Relaxed point defects in Hf3ZnN (Cmcm)

Each is one defect in a periodic cell, named by the atoms that it adds and removes. Nearby atoms may have rearranged, and its site needn't be the most stable one. Unless it was free, the lattice is the bulk crystal's, which may come from another functional.

One interstitial H atom (HHf30N10Zn10), relaxed in r2SCAN with the lattice free:
51
Lattice="0 0 8.7718 8.2847 -5.6112 0 16.5694 0 0" pbc="T T T"
Hf 4.94 -1.429 0.4
Hf 8.253 -1.422 0.384
Hf 11.568 -1.422 0.383
Hf 14.881 -1.422 0.383
Hf 18.197 -1.422 0.384
Hf 8.259 -5.055 2.169
Hf 18.191 -5.055 2.169
Hf 11.569 -5.047 2.169
Hf 14.88 -5.047 2.169
Hf 21.51 -5.047 2.169
Zn 6.607 -2.828 2.169
Zn 9.907 -2.818 2.169
Zn 13.225 -2.817 2.169
Zn 16.543 -2.818 2.169
Zn 19.843 -2.828 2.169
Hf 4.94 -1.429 3.937
Hf 8.253 -1.422 3.953
Hf 11.568 -1.422 3.954
Hf 14.881 -1.422 3.954
Hf 18.197 -1.422 3.953
N 8.252 -5.588 4.361
N 11.581 -5.592 4.365
N 14.869 -5.592 4.365
N 18.198 -5.588 4.361
N 21.51 -5.586 4.363
Hf 13.225 -4.123 4.746
Hf 6.598 -4.143 4.774
Hf 9.918 -4.148 4.765
Hf 16.532 -4.148 4.765
Hf 19.851 -4.143 4.774
H 13.225 -5.047 6.554
Zn 8.282 -2.759 6.554
Zn 18.168 -2.759 6.554
Zn 4.94 -2.734 6.554
Zn 11.537 -2.722 6.554
Zn 14.913 -2.722 6.554
Hf 3.244 -0.548 6.554
Hf 6.637 -0.548 6.554
Hf 9.904 -0.507 6.554
Hf 13.225 -0.525 6.554
Hf 16.546 -0.507 6.554
Hf 6.598 -4.143 8.334
Hf 9.918 -4.148 8.344
Hf 16.532 -4.148 8.344
Hf 19.851 -4.143 8.334
Hf 13.225 -4.123 8.363
N 8.252 -5.588 8.748
N 11.581 -5.592 8.744
N 14.869 -5.592 8.744
N 18.198 -5.588 8.748
N 21.51 -5.586 8.746
